Relaxed structures from a DFT study of CF2C(O)O adsorbed on Ir(111)

They can include metastable forms and reference structures, such as a clean host or a free molecule. Learned potentials proposed many of the starting structures, and made any amorphous part.

A slab (C2F2Ir96O2), relaxed in rev-vdW-DF2 with the first 64 atoms held:
102
Lattice="10.9144 0 0 -5.4572 9.4522 0 0 0 27.5" pbc="T T F"
Ir 1.364 0.788 6
Ir 4.093 0.788 6
Ir 6.822 0.788 6
Ir 9.55 0.788 6
Ir 0 3.151 6
Ir 2.729 3.151 6
Ir 5.457 3.151 6
Ir 8.186 3.151 6
Ir -1.364 5.514 6
Ir 1.364 5.514 6
Ir 4.093 5.514 6
Ir 6.822 5.514 6
Ir -2.729 7.877 6
Ir 0 7.877 6
Ir 2.729 7.877 6
Ir 5.457 7.877 6
Ir 0 0 8.228
Ir 2.729 0 8.228
Ir 5.457 0 8.228
Ir 8.186 0 8.228
Ir -1.364 2.363 8.228
Ir 1.364 2.363 8.228
Ir 4.093 2.363 8.228
Ir 6.822 2.363 8.228
Ir -2.729 4.726 8.228
Ir 0 4.726 8.228
Ir 2.729 4.726 8.228
Ir 5.457 4.726 8.228
Ir -4.093 7.089 8.228
Ir -1.364 7.089 8.228
Ir 1.364 7.089 8.228
Ir 4.093 7.089 8.228
Ir 0 1.575 10.456
Ir 2.729 1.575 10.456
Ir 5.457 1.575 10.456
Ir 8.186 1.575 10.456
Ir -1.364 3.938 10.456
Ir 1.364 3.938 10.456
Ir 4.093 3.938 10.456
Ir 6.822 3.938 10.456
Ir -2.729 6.301 10.456
Ir 0 6.301 10.456
Ir 2.729 6.301 10.456
Ir 5.457 6.301 10.456
Ir -4.093 8.665 10.456
Ir -1.364 8.665 10.456
Ir 1.364 8.665 10.456
Ir 4.093 8.665 10.456
Ir 1.364 0.788 12.684
Ir 4.093 0.788 12.684
Ir 6.822 0.788 12.684
Ir 9.55 0.788 12.684
Ir 0 3.151 12.684
Ir 2.729 3.151 12.684
Ir 5.457 3.151 12.684
Ir 8.186 3.151 12.684
Ir -1.364 5.514 12.684
Ir 1.364 5.514 12.684
Ir 4.093 5.514 12.684
Ir 6.822 5.514 12.684
Ir -2.729 7.877 12.684
Ir 0 7.877 12.684
Ir 2.729 7.877 12.684
Ir 5.457 7.877 12.684
Ir 2.739 0.018 14.928
Ir 5.459 0.019 14.927
Ir -1.36 2.36 14.893
Ir 1.39 2.356 14.925
Ir 4.098 2.369 14.931
Ir 6.805 2.354 14.922
Ir 0.01 4.719 14.893
Ir 2.743 4.716 14.906
Ir 5.45 4.712 14.908
Ir 8.182 4.717 14.889
Ir -1.36 7.093 14.886
Ir 1.37 7.084 14.899
Ir 4.098 7.081 14.894
Ir 6.823 7.083 14.896
Ir -5.451 9.448 14.894
Ir 2.732 9.448 14.896
Ir 2.691 1.547 17.127
Ir 5.518 1.542 17.129
Ir -0.011 1.563 17.075
Ir 8.221 1.568 17.076
Ir -1.355 3.934 17.075
Ir 1.346 3.953 17.067
Ir 6.861 3.95 17.066
Ir -2.716 6.29 17.075
Ir 0.007 6.291 17.077
Ir 2.736 6.308 17.075
Ir 5.474 6.307 17.075
Ir -4.095 8.635 17.077
Ir -1.35 8.609 17.064
Ir 1.392 8.633 17.078
Ir 4.107 8.658 17.08
Ir 4.101 3.981 17.202
O 2.971 1.655 19.214
O 5.246 1.653 19.217
C 4.109 2.254 19.275
C 4.109 3.781 19.29
F 3.016 4.295 19.919
F 5.205 4.297 19.911

A slab (C2F2Ir96O2), relaxed in rev-vdW-DF2 with the first 64 atoms held:
102
Lattice="10.9144 0 0 -5.4572 9.4522 0 0 0 27.5" pbc="T T F"
Ir 1.364 0.788 6
Ir 4.093 0.788 6
Ir 6.822 0.788 6
Ir 9.55 0.788 6
Ir 0 3.151 6
Ir 2.729 3.151 6
Ir 5.457 3.151 6
Ir 8.186 3.151 6
Ir -1.364 5.514 6
Ir 1.364 5.514 6
Ir 4.093 5.514 6
Ir 6.822 5.514 6
Ir -2.729 7.877 6
Ir 0 7.877 6
Ir 2.729 7.877 6
Ir 5.457 7.877 6
Ir 0 0 8.228
Ir 2.729 0 8.228
Ir 5.457 0 8.228
Ir 8.186 0 8.228
Ir -1.364 2.363 8.228
Ir 1.364 2.363 8.228
Ir 4.093 2.363 8.228
Ir 6.822 2.363 8.228
Ir -2.729 4.726 8.228
Ir 0 4.726 8.228
Ir 2.729 4.726 8.228
Ir 5.457 4.726 8.228
Ir -4.093 7.089 8.228
Ir -1.364 7.089 8.228
Ir 1.364 7.089 8.228
Ir 4.093 7.089 8.228
Ir 0 1.575 10.456
Ir 2.729 1.575 10.456
Ir 5.457 1.575 10.456
Ir 8.186 1.575 10.456
Ir -1.364 3.938 10.456
Ir 1.364 3.938 10.456
Ir 4.093 3.938 10.456
Ir 6.822 3.938 10.456
Ir -2.729 6.301 10.456
Ir 0 6.301 10.456
Ir 2.729 6.301 10.456
Ir 5.457 6.301 10.456
Ir -4.093 8.665 10.456
Ir -1.364 8.665 10.456
Ir 1.364 8.665 10.456
Ir 4.093 8.665 10.456
Ir 1.364 0.788 12.684
Ir 4.093 0.788 12.684
Ir 6.822 0.788 12.684
Ir 9.55 0.788 12.684
Ir 0 3.151 12.684
Ir 2.729 3.151 12.684
Ir 5.457 3.151 12.684
Ir 8.186 3.151 12.684
Ir -1.364 5.514 12.684
Ir 1.364 5.514 12.684
Ir 4.093 5.514 12.684
Ir 6.822 5.514 12.684
Ir -2.729 7.877 12.684
Ir 0 7.877 12.684
Ir 2.729 7.877 12.684
Ir 5.457 7.877 12.684
Ir 0.001 -0.001 14.894
Ir 5.465 0.004 14.899
Ir 8.191 0.005 14.893
Ir -1.363 2.382 14.925
Ir 1.365 2.363 14.899
Ir 4.103 2.362 14.896
Ir 6.83 2.371 14.904
Ir -0.014 4.714 14.931
Ir 2.735 4.723 14.902
Ir 5.477 4.716 14.916
Ir 8.192 4.712 14.932
Ir -4.088 7.08 14.893
Ir -1.362 7.08 14.898
Ir 1.366 7.081 14.894
Ir 4.099 7.08 14.898
Ir -2.723 9.451 14.896
Ir 0.027 1.546 17.074
Ir 8.188 1.53 17.064
Ir 2.739 1.568 17.08
Ir 5.462 1.562 17.077
Ir 1.397 3.929 17.077
Ir 4.094 3.929 17.078
Ir -2.719 6.341 17.068
Ir 0.018 6.314 17.075
Ir 2.736 6.296 17.08
Ir 5.457 6.311 17.074
Ir -4.082 8.662 17.076
Ir -1.349 8.664 17.082
Ir 1.375 8.654 17.08
Ir 4.102 8.657 17.076
Ir -1.359 3.934 17.157
Ir 6.818 3.937 17.209
O -1.452 3.828 19.166
C 7.02 4.009 19.28
F 7.011 5.323 19.746
C 8.37 3.392 19.792
F 5.982 3.395 19.909
O 8.389 2.643 20.738
